Relaxed structures from a DFT study of an O vacancy in amorphous InGaZnO4 (cooled at 3 K/ps)

They can include metastable forms and reference structures, such as a clean host or a free molecule. Learned potentials proposed many of the starting structures, and made any amorphous part.

A periodic cell (Ga24In24O95Zn24, charge +2), relaxed in r2SCAN:
167
Lattice="12.8775 0 0 0 12.8775 0 0 0 12.8775" pbc="T T T"
O 10.003 1.317 0.543
O 5.46 1.505 0.464
O 5.271 4.535 0.456
O 8.582 8.76 0.485
O 10.663 10.78 0.496
O 11.186 7.182 0.721
O 1.263 10.184 0.682
Zn 9.293 12.335 0.929
Zn 11.773 0.984 0.975
In 3.271 4.876 1.093
O 6.001 8.487 1.069
In 7.182 10.284 1.101
Zn 12.482 11.126 1.054
In 3.456 11.222 1.085
Zn 10.422 8.912 1.23
O 9.594 4.671 1.304
Ga 7.711 7.228 1.274
O 5.608 11.653 1.293
O 0.681 1.501 1.529
In 2.211 8.33 1.474
In 8.81 2.663 1.732
O 3.615 6.82 1.693
Ga 6.062 0.508 1.861
O 1.427 4.352 1.889
Ga 10.524 6.064 2.026
O 7.864 0.696 2.111
Zn 6.065 4.756 2.294
O 8.661 11.044 2.373
O 9.267 7.369 2.545
O 0.746 7.566 2.638
O 3.604 9.511 2.607
O 11.796 12.53 2.608
O 6.718 6.501 2.657
O 11.675 9.587 2.695
O 2.575 12.108 2.699
Ga 0.971 2.831 2.781
O 7.112 3.298 2.786
In 5.049 7.883 2.908
Zn 0.635 5.705 3.015
Zn 0.857 12.827 2.951
O 4.231 4.3 3.109
O 11.614 5.458 3.319
O 5.177 1.059 3.363
In 10.465 11.011 3.508
Ga 4.212 2.552 3.635
O 9.835 2.637 3.684
Zn 8.026 12.523 3.739
O 2.401 2.179 3.788
Ga 12.858 8.728 3.782
O 6.628 8.997 3.921
O 12.458 2.773 3.993
Zn 11.143 1.145 4.076
In 8.43 8.002 4.287
In 2.968 10.86 4.28
Ga 10.906 4.102 4.354
O 1.164 9.902 4.619
O 6.506 11.797 4.634
O 9.758 12.617 4.632
In 7.885 3.352 4.669
Zn 3.481 5.372 4.653
O 1.601 5.581 4.693
O 4.638 6.992 4.825
O 0.891 0.093 4.878
O 9.246 4.915 4.893
O 9.603 9.62 4.905
Ga 6.129 10.145 5.254
Ga 2.343 1.188 5.394
In 5.631 0.555 5.519
O 4.369 2.297 5.532
O 12.501 7.955 5.459
O 7.576 1.514 5.603
O 6.299 4.569 5.611
O 3.519 12.608 5.603
O 4.301 9.997 5.696
Ga 6.039 6.371 5.926
Ga 0.938 6.72 5.895
Zn 12.771 2.708 6.046
O 11.645 4.25 6.09
O 7.787 7.116 6.053
O 11.381 1.23 6.193
Zn 3.877 8.207 6.404
Ga 0.603 9.474 6.405
O 11.939 10.685 6.431
In 9.338 0.806 6.547
Ga 10.133 10.3 6.5
Ga 5.01 3.646 6.609
O 3.737 4.931 6.632
Zn 8.953 5.545 6.612
In 12.8 12.632 6.665
O 1.438 1.923 6.841
O 1.986 8.061 6.752
O 6.936 9.907 6.906
O 1.502 10.943 7.318
O 5.413 7.376 7.375
O 9.555 11.815 7.45
O 0.629 5.832 7.514
In 3.474 11.712 7.535
O 5.68 12.644 7.531
Ga 11.816 5.097 7.687
Zn 7.665 8.303 7.696
O 9.127 2.498 7.875
O 9.599 9.203 7.915
O 5.783 2.805 8.004
Zn 2.456 5.016 8.027
O 10.335 6.219 8.025
O 7.764 4.957 8.086
Ga 6.266 11.008 8.21
O 12.752 8.797 8.411
Ga 7.505 3.174 8.652
Zn 1.261 7.411 8.745
O 0.283 0.091 8.758
O 3.302 0.482 8.836
O 4.583 10.439 8.829
Zn 1.766 1.64 8.86
O 11.935 3.731 8.936
In 0.294 10.8 9.102
Ga 9.398 10.884 9.101
In 5.288 1.114 9.221
Ga 10.296 2.975 9.226
O 3.04 6.624 9.203
Ga 8.853 5.88 9.33
In 5.191 6.72 9.294
In 10.922 8.169 9.272
O 2.295 3.621 9.363
O 7.476 7.317 9.441
O 7.621 11.3 9.387
O 11.196 11.427 9.869
O 7.203 1.878 9.991
O 9.168 4.191 10.152
O 5.273 4.856 10.271
O 0.541 6.207 10.274
O 10.366 1.577 10.385
O 9.595 9.533 10.449
In 12.083 0.478 10.533
O 1.808 10.452 10.45
Ga 3.693 3.899 10.588
Zn 3.734 10.973 10.555
In 0.417 4.061 10.676
O 9.916 6.827 10.658
O 5.155 12.443 10.838
O 0.732 1.974 10.932
O 4.511 2.305 11.007
Zn 2.581 6.582 11.12
Zn 6.852 11.537 11.149
O 4.787 7.286 11.349
In 8.231 8.216 11.302
O 12.285 8.943 11.266
In 8.623 1.382 11.517
Zn 10.926 10.415 11.568
O 6.659 9.673 11.675
Ga 1.16 9.459 11.833
O 2.635 4.727 11.904
In 12.321 6.823 11.946
O 11.734 4.751 11.956
Zn 5.893 5.763 11.988
Ga 4.42 0.758 12.058
In 9.58 4.805 12.13
O 8.214 12.352 12.178
Ga 5.155 8.794 12.298
O 3.749 9.933 12.305
Zn 6.129 3.041 12.377
O 1.599 7.703 12.382
O 12.595 12.644 12.443
O 7.723 6.337 12.454
Zn 1.33 0.972 12.557
O 8.054 3.118 12.559
O 2.927 12.828 12.629

A periodic cell (Ga24In24O95Zn24, charge +2), relaxed in HSE06:
167
Lattice="12.8775 0 0 0 12.8775 0 0 0 12.8775" pbc="T T T"
O 5.452 1.473 0.466
O 5.275 4.543 0.454
O 8.598 8.73 0.492
O 10.674 10.761 0.48
O 10.002 1.321 0.564
O 11.194 7.155 0.741
O 1.269 10.179 0.671
Zn 9.291 12.332 0.897
Zn 11.777 0.98 0.979
Zn 12.491 11.13 1.022
In 3.279 4.882 1.108
O 6.012 8.48 1.062
In 7.188 10.259 1.107
In 3.458 11.209 1.073
Zn 10.446 8.894 1.225
O 9.586 4.636 1.341
Ga 7.726 7.208 1.271
O 5.615 11.628 1.308
O 0.688 1.504 1.533
In 2.211 8.312 1.46
O 3.611 6.807 1.721
In 8.809 2.628 1.765
Ga 6.052 0.482 1.865
O 1.449 4.354 1.919
Ga 10.513 6.043 2.036
O 7.849 0.683 2.115
Zn 6.064 4.739 2.301
O 8.666 11.044 2.345
O 6.7 6.493 2.625
O 9.252 7.337 2.569
O 3.605 9.492 2.582
O 11.814 12.512 2.592
O 0.772 7.582 2.663
O 11.664 9.572 2.711
O 2.58 12.076 2.694
Ga 0.981 2.828 2.784
O 7.128 3.295 2.805
In 5.056 7.875 2.895
Zn 0.632 5.718 3.026
Zn 0.875 12.832 2.958
O 4.234 4.279 3.117
O 11.611 5.439 3.319
O 5.182 1.052 3.366
In 10.466 11.017 3.468
Ga 4.212 2.537 3.646
O 9.842 2.621 3.7
Zn 8.039 12.511 3.736
O 2.405 2.16 3.793
Ga 12.871 8.745 3.787
O 6.639 8.995 3.907
O 12.464 2.765 3.987
Zn 11.155 1.134 4.084
In 8.441 8.035 4.289
In 2.983 10.832 4.257
Ga 10.908 4.09 4.36
O 1.167 9.925 4.624
O 9.774 12.598 4.627
In 7.885 3.349 4.68
Zn 3.485 5.375 4.659
O 1.609 5.614 4.704
O 6.525 11.799 4.652
O 4.657 6.991 4.828
O 0.866 0.106 4.887
O 9.252 4.876 4.923
O 9.609 9.646 4.891
Ga 6.132 10.141 5.237
Ga 2.335 1.169 5.391
In 5.638 0.551 5.515
O 4.392 2.289 5.533
O 12.518 7.982 5.467
O 7.585 1.519 5.613
O 6.308 4.572 5.634
O 4.309 9.977 5.644
O 3.512 12.596 5.602
Ga 6.045 6.373 5.933
Ga 0.946 6.744 5.904
Zn 12.774 2.696 6.03
O 7.786 7.129 6.037
O 11.667 4.251 6.086
O 11.377 1.224 6.2
Zn 3.889 8.212 6.396
Ga 0.616 9.497 6.405
In 9.342 0.824 6.54
Ga 10.138 10.346 6.474
O 11.946 10.701 6.458
Ga 5.012 3.643 6.61
O 3.728 4.911 6.642
Zn 8.944 5.559 6.617
In 12.795 12.639 6.675
O 1.443 1.918 6.834
O 1.992 8.081 6.759
O 6.898 9.894 6.905
O 1.501 10.96 7.334
O 5.409 7.348 7.4
O 9.547 11.842 7.438
O 0.622 5.852 7.519
In 3.454 11.761 7.543
O 5.669 12.666 7.525
Ga 11.817 5.102 7.676
Zn 7.666 8.307 7.697
O 9.129 2.49 7.893
O 9.593 9.243 7.879
O 5.785 2.812 8.008
Zn 2.446 5.011 8.039
O 10.344 6.229 8.011
O 7.796 4.955 8.105
Ga 6.243 11.024 8.187
O 12.748 8.813 8.428
Ga 7.505 3.18 8.641
Zn 1.243 7.419 8.745
O 0.276 0.097 8.761
O 3.31 0.515 8.836
O 4.555 10.473 8.801
Zn 1.765 1.658 8.851
O 11.914 3.746 8.932
In 0.297 10.813 9.106
Ga 9.383 10.907 9.08
In 5.294 1.13 9.223
Ga 10.282 2.993 9.241
O 2.998 6.625 9.237
In 10.896 8.218 9.203
Ga 8.893 5.896 9.34
In 5.137 6.714 9.304
O 2.276 3.629 9.388
O 7.562 7.325 9.446
O 7.603 11.304 9.358
O 11.197 11.438 9.853
O 7.209 1.895 9.987
O 9.177 4.222 10.174
O 5.237 4.867 10.272
O 0.503 6.17 10.315
O 10.373 1.601 10.403
O 9.58 9.555 10.417
In 12.073 0.485 10.526
O 1.782 10.448 10.462
Zn 3.72 10.967 10.545
Ga 3.678 3.893 10.609
O 10.02 6.888 10.632
In 0.355 4.04 10.687
O 5.158 12.456 10.82
O 0.702 1.983 10.942
O 4.51 2.305 11.015
Zn 2.434 6.51 11.124
Zn 6.862 11.555 11.13
O 4.935 7.332 11.31
In 8.257 8.225 11.305
O 12.27 8.93 11.278
In 8.621 1.391 11.505
Zn 10.92 10.41 11.543
O 6.722 9.712 11.727
In 12.108 6.803 11.841
Ga 1.139 9.431 11.833
O 2.642 4.703 11.94
O 11.649 4.712 11.937
Ga 4.417 0.748 12.047
Zn 5.911 5.768 11.985
O 8.238 12.374 12.139
In 9.517 4.716 12.181
Ga 5.197 8.825 12.286
O 3.8 9.962 12.287
Zn 6.105 3.025 12.41
O 7.776 6.315 12.445
O 1.646 7.727 12.379
O 12.583 12.659 12.427
Zn 1.327 0.966 12.559
O 8.039 3.086 12.579
O 2.93 12.829 12.633

A periodic cell (Ga24In24O95Zn24, charge +2), relaxed in r2SCAN:
167
Lattice="12.8775 0 0 0 12.8775 0 0 0 12.8775" pbc="T T T"
O 5.312 4.501 0.416
O 8.586 8.934 0.371
O 5.417 1.541 0.539
O 10.702 10.778 0.493
O 10.053 1.215 0.628
O 11.211 7.211 0.637
O 1.301 10.242 0.703
Zn 11.836 0.917 1.034
Zn 9.413 12.277 1.046
In 3.306 4.859 1.072
O 6.063 8.66 1.061
In 7.247 10.469 1.136
Zn 12.482 11.053 1.139
In 3.474 11.226 1.13
O 9.692 4.494 1.207
Ga 7.658 7.377 1.156
Zn 10.392 8.923 1.218
In 2.22 8.314 1.369
O 5.569 11.679 1.436
O 0.733 1.47 1.533
O 3.676 6.841 1.546
In 8.792 2.543 1.804
Ga 6.034 0.538 1.931
O 1.475 4.316 1.889
Ga 10.481 6.013 1.86
O 7.832 0.662 2.221
Zn 6.096 4.784 2.27
O 9.247 7.361 2.396
O 8.772 11.017 2.461
O 6.705 6.562 2.563
O 0.815 7.535 2.598
O 3.566 9.473 2.608
O 11.836 12.466 2.646
O 11.694 9.556 2.677
Ga 0.987 2.806 2.791
O 7.142 3.339 2.801
O 2.613 12.115 2.76
In 5.049 7.919 2.867
Zn 0.605 5.679 2.961
Zn 0.886 12.792 2.993
O 4.252 4.3 3.102
O 11.573 5.444 3.199
O 5.18 1.114 3.439
Ga 4.18 2.579 3.72
O 9.834 2.606 3.734
Ga 0.029 8.689 3.728
In 10.57 10.961 3.665
Zn 8.062 12.422 3.782
O 2.375 2.191 3.883
O 6.616 8.995 3.916
O 12.454 2.761 3.984
Zn 11.172 1.132 4.126
In 8.4 7.927 4.195
Ga 10.918 4.112 4.315
In 2.99 10.806 4.29
Zn 3.483 5.373 4.63
O 1.603 5.553 4.64
O 1.153 9.902 4.596
In 7.9 3.351 4.698
O 6.516 11.801 4.686
O 9.778 12.613 4.685
O 4.632 6.99 4.794
O 0.778 0.129 4.913
O 9.267 4.923 4.882
O 9.479 9.597 4.864
Ga 6.157 10.129 5.265
O 12.514 7.908 5.391
In 5.618 0.563 5.539
Ga 2.268 1.138 5.451
O 4.343 2.294 5.615
O 6.307 4.532 5.63
O 3.465 12.586 5.615
O 7.566 1.559 5.726
O 4.324 9.986 5.704
Ga 0.972 6.708 5.843
Ga 6.001 6.335 5.907
O 11.686 4.246 6.048
O 7.743 7.05 5.966
Zn 12.742 2.656 6.083
O 11.815 10.631 6.181
O 11.366 1.213 6.26
Zn 3.891 8.202 6.397
Ga 0.53 9.459 6.358
Ga 10.026 10.189 6.507
In 9.337 0.78 6.566
O 3.797 4.951 6.615
Zn 8.969 5.557 6.614
Ga 5.045 3.628 6.665
O 1.996 8.066 6.702
In 12.7 12.526 6.707
O 6.949 9.911 6.93
O 1.351 1.785 6.964
O 1.417 10.969 7.299
O 5.431 7.367 7.379
O 0.681 5.819 7.466
In 3.425 11.715 7.546
O 9.553 11.742 7.492
O 5.603 12.642 7.522
Ga 11.869 5.089 7.648
Zn 7.649 8.231 7.62
O 9.547 8.842 7.61
Zn 2.531 5.101 8.004
O 10.368 6.142 8.01
O 9.194 2.343 8.056
O 5.796 2.792 8.082
O 7.874 4.862 8.116
Ga 6.201 10.997 8.189
O 12.757 8.793 8.251
Ga 7.54 3.11 8.699
Zn 1.262 7.412 8.687
O 4.545 10.422 8.797
O 3.274 0.458 8.882
Zn 1.897 1.764 8.913
O 12.02 3.724 8.899
O 12.538 12.505 8.852
In 10.881 8.241 9.026
O 3.032 6.673 9.204
In 0.444 10.632 9.205
In 5.311 1.063 9.258
Ga 10.348 3.079 9.268
O 2.397 3.697 9.343
In 5.193 6.796 9.329
Ga 9.21 11.33 9.251
Ga 8.919 5.902 9.373
O 7.569 7.28 9.408
O 7.423 11.563 9.412
O 7.255 1.786 10.035
O 9.273 4.312 10.225
O 5.332 4.9 10.239
O 0.457 6.265 10.192
O 9.659 9.75 10.165
O 2.047 10.371 10.42
O 10.063 12.394 10.53
In 11.963 0.611 10.591
Ga 3.786 3.949 10.603
In 0.581 4.074 10.613
O 10.124 7.057 10.585
Zn 3.862 10.944 10.598
O 0.828 1.911 10.745
O 10.523 2.132 10.853
O 5.139 12.464 10.905
O 4.529 2.314 11.008
O 12.374 9.654 10.951
Zn 2.584 6.69 11.148
In 8.327 8.307 11.198
Zn 6.75 11.418 11.225
O 6.558 9.504 11.282
O 4.66 7.262 11.381
In 8.685 1.009 11.466
Zn 10.779 10.692 11.513
In 12.095 6.722 11.768
Ga 1.174 9.606 11.832
O 2.639 4.766 11.862
O 11.97 4.607 11.99
Zn 5.915 5.775 11.971
Ga 4.407 0.801 12.107
In 9.996 3.919 12.144
O 1.439 7.8 12.288
Ga 5.205 8.761 12.279
Zn 6.237 2.99 12.425
O 7.598 6.574 12.366
O 3.823 9.934 12.382
O 12.595 12.666 12.404
Zn 1.332 0.926 12.502
O 7.956 12.138 12.524
O 8.133 2.78 12.563
O 2.936 12.838 12.677

A periodic cell (Ga24In24O95Zn24, charge +2), relaxed in HSE06:
167
Lattice="12.8775 0 0 0 12.8775 0 0 0 12.8775" pbc="T T T"
O 5.307 4.513 0.424
O 8.591 8.923 0.373
O 5.41 1.53 0.541
O 10.693 10.774 0.49
O 10.061 1.238 0.637
O 11.202 7.178 0.634
O 1.306 10.25 0.706
Zn 11.842 0.917 1.045
Zn 9.399 12.296 1.018
In 3.305 4.871 1.09
O 6.063 8.67 1.059
In 7.249 10.467 1.092
Zn 12.478 11.053 1.12
In 3.481 11.23 1.128
O 9.684 4.48 1.189
Ga 7.647 7.381 1.153
Zn 10.403 8.904 1.204
In 2.209 8.314 1.38
O 5.579 11.673 1.424
O 0.741 1.478 1.545
O 3.659 6.842 1.569
In 8.796 2.539 1.808
Ga 6.032 0.528 1.926
O 1.487 4.324 1.918
Ga 10.46 5.994 1.862
O 7.825 0.673 2.216
Zn 6.089 4.782 2.286
O 9.229 7.34 2.408
O 8.744 11.033 2.433
O 6.682 6.568 2.539
O 0.805 7.555 2.61
O 3.565 9.466 2.597
O 11.847 12.456 2.636
O 11.681 9.551 2.683
Ga 0.996 2.809 2.8
O 7.167 3.355 2.805
O 2.614 12.088 2.762
In 5.049 7.921 2.862
Zn 0.594 5.695 2.975
Zn 0.899 12.805 3.004
O 4.248 4.281 3.111
O 11.559 5.42 3.189
O 5.188 1.109 3.435
In 10.535 10.97 3.599
Ga 4.178 2.563 3.726
O 9.844 2.595 3.725
Ga 0.021 8.705 3.744
Zn 8.058 12.434 3.777
O 2.377 2.176 3.895
O 6.619 8.984 3.92
O 12.46 2.752 3.985
Zn 11.172 1.12 4.13
In 8.41 7.962 4.194
Ga 10.921 4.096 4.32
In 2.985 10.79 4.283
Zn 3.48 5.37 4.638
O 1.604 5.588 4.648
O 1.152 9.907 4.611
In 7.905 3.338 4.696
O 6.522 11.803 4.697
O 9.784 12.592 4.678
O 4.642 6.984 4.793
O 9.51 9.609 4.847
O 0.768 0.122 4.928
O 9.275 4.874 4.916
Ga 6.149 10.13 5.252
O 12.52 7.923 5.404
In 5.624 0.56 5.536
Ga 2.26 1.12 5.455
O 4.374 2.289 5.608
O 6.322 4.538 5.644
O 3.461 12.579 5.625
O 7.585 1.551 5.717
O 4.323 9.969 5.663
Ga 6.014 6.34 5.898
Ga 0.97 6.724 5.86
O 7.752 7.057 5.947
O 11.705 4.242 6.045
Zn 12.738 2.636 6.074
O 11.364 1.189 6.26
O 11.839 10.625 6.254
Zn 3.895 8.199 6.386
Ga 0.545 9.463 6.377
Ga 10.044 10.205 6.49
In 9.343 0.772 6.562
O 3.784 4.923 6.618
Zn 8.961 5.56 6.62
Ga 5.053 3.628 6.658
O 1.995 8.074 6.712
In 12.7 12.519 6.721
O 6.919 9.901 6.922
O 1.355 1.782 6.962
O 1.426 10.974 7.321
O 5.428 7.34 7.386
O 0.671 5.83 7.478
O 9.545 11.744 7.482
O 5.605 12.662 7.517
Ga 11.864 5.086 7.639
Zn 7.656 8.237 7.616
O 9.55 8.862 7.59
In 3.411 11.747 7.558
O 9.207 2.34 8.047
Zn 2.525 5.095 8.012
O 10.371 6.144 8.011
O 5.802 2.795 8.075
O 7.896 4.846 8.134
Ga 6.193 11.013 8.164
O 12.754 8.787 8.289
Ga 7.549 3.09 8.671
Zn 1.243 7.4 8.71
O 4.537 10.454 8.776
O 3.285 0.485 8.874
Zn 1.892 1.773 8.914
O 12.009 3.733 8.898
O 12.547 12.505 8.862
In 10.862 8.249 9.002
O 3.014 6.667 9.215
In 0.444 10.633 9.214
Ga 9.21 11.321 9.24
In 5.31 1.08 9.25
Ga 10.343 3.084 9.266
In 5.156 6.785 9.324
O 2.387 3.704 9.368
Ga 8.927 5.896 9.378
O 7.604 7.284 9.405
O 7.425 11.539 9.388
O 7.268 1.767 9.999
O 9.307 4.324 10.242
O 5.306 4.916 10.244
O 9.66 9.743 10.155
O 0.472 6.243 10.25
O 2.044 10.393 10.423
O 10.059 12.39 10.515
In 11.96 0.606 10.59
Ga 3.779 3.95 10.623
In 0.566 4.058 10.608
O 10.149 7.071 10.574
Zn 3.86 10.956 10.586
O 0.811 1.911 10.741
O 10.512 2.11 10.834
O 5.137 12.484 10.888
O 4.532 2.318 11.006
O 12.393 9.706 10.962
Zn 2.559 6.673 11.164
In 8.327 8.305 11.198
Zn 6.745 11.438 11.194
O 6.59 9.528 11.329
In 8.673 1.007 11.435
O 4.675 7.291 11.36
Zn 10.777 10.698 11.506
In 12.03 6.664 11.755
Ga 1.187 9.619 11.836
O 2.655 4.762 11.891
O 11.956 4.564 11.981
Zn 5.898 5.794 11.973
Ga 4.409 0.807 12.098
In 9.996 3.866 12.15
O 1.48 7.834 12.3
Ga 5.21 8.778 12.276
O 7.586 6.593 12.361
O 3.852 9.97 12.373
O 12.586 12.687 12.403
Zn 1.331 0.922 12.508
Zn 6.235 2.996 12.477
O 7.952 12.154 12.5
O 8.131 2.755 12.554
O 2.946 12.854 12.689

A periodic cell (Ga24In24O95Zn24), relaxed in r2SCAN:
167
Lattice="12.8775 0 0 0 12.8775 0 0 0 12.8775" pbc="T T T"
O 5.305 4.453 0.403
O 5.388 1.477 0.504
O 8.439 8.939 0.529
O 10.683 10.762 0.456
O 9.997 1.149 0.621
O 11.154 7.229 0.667
O 1.239 10.173 0.692
Zn 9.234 12.168 0.942
Zn 11.76 0.707 0.982
In 3.287 4.799 1.046
O 5.935 8.527 1.072
In 3.413 11.185 1.111
O 9.683 4.502 1.235
Ga 7.637 7.293 1.189
Zn 10.325 8.936 1.155
Zn 12.422 10.865 1.297
In 2.2 8.269 1.407
O 0.641 1.386 1.532
O 5.546 11.59 1.473
O 3.586 6.738 1.671
In 8.796 2.525 1.759
In 7.07 10.207 1.773
Ga 6.035 0.471 1.873
O 1.439 4.289 1.869
Ga 10.493 6.014 1.874
O 7.811 0.656 2.21
Zn 6.084 4.727 2.234
O 9.217 7.303 2.443
O 8.786 11.055 2.536
O 6.684 6.5 2.601
O 0.77 7.54 2.64
O 3.557 9.424 2.615
Ga 0.948 2.759 2.732
O 11.628 9.52 2.739
O 11.829 12.385 2.685
O 7.133 3.295 2.78
O 2.562 12.04 2.76
In 4.987 7.802 2.888
Zn 0.617 5.663 2.974
Zn 0.861 12.779 3.021
O 4.245 4.263 3.083
O 11.578 5.447 3.217
O 5.169 1.041 3.389
Ga 4.192 2.525 3.636
O 9.818 2.61 3.722
O 6.684 9.067 3.749
O 2.387 2.127 3.755
Ga -0.001 8.685 3.792
In 10.543 10.946 3.767
Zn 8.105 12.594 3.845
O 12.44 2.764 3.952
Zn 11.17 1.151 4.136
In 8.436 7.864 4.238
Ga 10.895 4.117 4.31
In 2.972 10.761 4.3
Zn 3.491 5.337 4.622
O 1.618 5.579 4.647
O 6.54 11.777 4.618
In 7.885 3.33 4.67
O 1.118 9.911 4.656
O 9.806 12.64 4.747
O 4.658 6.96 4.817
O 0.774 0.191 4.943
O 9.226 4.929 4.865
O 9.423 9.573 4.966
Ga 6.197 10.116 5.229
Ga 2.305 1.192 5.407
O 12.498 7.908 5.447
In 5.596 0.509 5.506
O 4.352 2.264 5.535
O 7.578 1.486 5.635
O 6.298 4.5 5.618
O 4.378 9.916 5.606
O 3.446 12.566 5.602
Ga 0.985 6.726 5.865
Zn 12.789 2.718 6.036
O 11.675 4.274 6.022
Ga 5.994 6.29 5.968
O 7.717 7.072 5.995
O 11.764 10.661 6.142
O 11.362 1.287 6.256
Zn 3.904 8.203 6.438
Ga 0.506 9.469 6.457
In 9.343 0.828 6.625
Ga 5.011 3.585 6.63
O 3.798 4.934 6.603
Zn 8.931 5.504 6.62
Ga 10.003 10.199 6.599
O 2.014 8.083 6.703
In 12.653 12.553 6.689
O 1.545 2.131 6.797
O 6.93 9.903 6.92
O 1.35 11.034 7.338
O 5.421 7.357 7.393
O 0.674 5.83 7.472
O 9.534 11.783 7.544
O 5.589 12.625 7.503
Ga 11.842 5.126 7.628
In 3.349 11.782 7.577
Zn 7.683 8.258 7.666
O 9.568 8.917 7.796
O 9.135 2.447 8.046
O 5.782 2.768 8.04
Zn 2.5 5.047 7.994
O 10.287 6.074 7.957
O 7.742 4.96 8.117
Ga 6.156 10.978 8.199
O 12.811 8.83 8.291
O 0.138 0.345 8.709
Ga 7.475 3.22 8.745
Zn 1.274 7.433 8.719
O 3.268 0.547 8.849
Zn 1.727 1.716 8.79
O 4.466 10.42 8.754
O 11.992 3.786 8.909
O 3.067 6.637 9.171
In 5.311 1.056 9.253
Ga 10.306 3.178 9.263
O 2.353 3.651 9.331
Ga 8.914 6.011 9.342
In 5.227 6.755 9.344
In 10.971 8.546 9.288
In 0.251 10.928 9.263
Ga 9.171 11.384 9.33
O 7.506 7.337 9.44
O 7.363 11.538 9.437
O 7.204 1.881 10.057
O 9.165 4.382 10.189
O 5.322 4.841 10.243
O 0.559 6.268 10.245
O 9.627 9.891 10.378
O 1.888 10.354 10.417
O 10.084 12.569 10.423
In 11.984 0.76 10.498
O 10.048 7.122 10.543
Ga 3.745 3.896 10.565
Zn 3.75 10.896 10.569
In 0.544 4.128 10.666
O 10.516 2.271 10.865
O 5.066 12.408 10.877
O 0.781 2.045 10.967
O 4.52 2.286 11.016
Zn 2.593 6.628 11.111
O 12.234 9.05 11.243
O 6.507 9.49 11.245
In 8.303 8.369 11.27
Zn 6.727 11.397 11.326
In 8.719 1.112 11.444
O 4.675 7.22 11.398
Zn 11.085 10.877 11.474
In 12.108 6.882 11.764
Ga 1.119 9.472 11.817
O 2.648 4.72 11.86
O 11.883 4.769 11.967
Zn 5.924 5.735 11.97
Ga 4.349 0.75 12.076
In 9.921 4.081 12.119
Zn 6.2 2.922 12.333
O 1.571 7.729 12.345
Ga 5.182 8.76 12.264
O 12.513 12.605 12.263
O 7.619 6.54 12.381
O 3.787 9.924 12.351
O 7.89 12.358 12.426
Zn 1.26 0.911 12.523
O 8.111 2.87 12.561
O 2.879 12.821 12.703
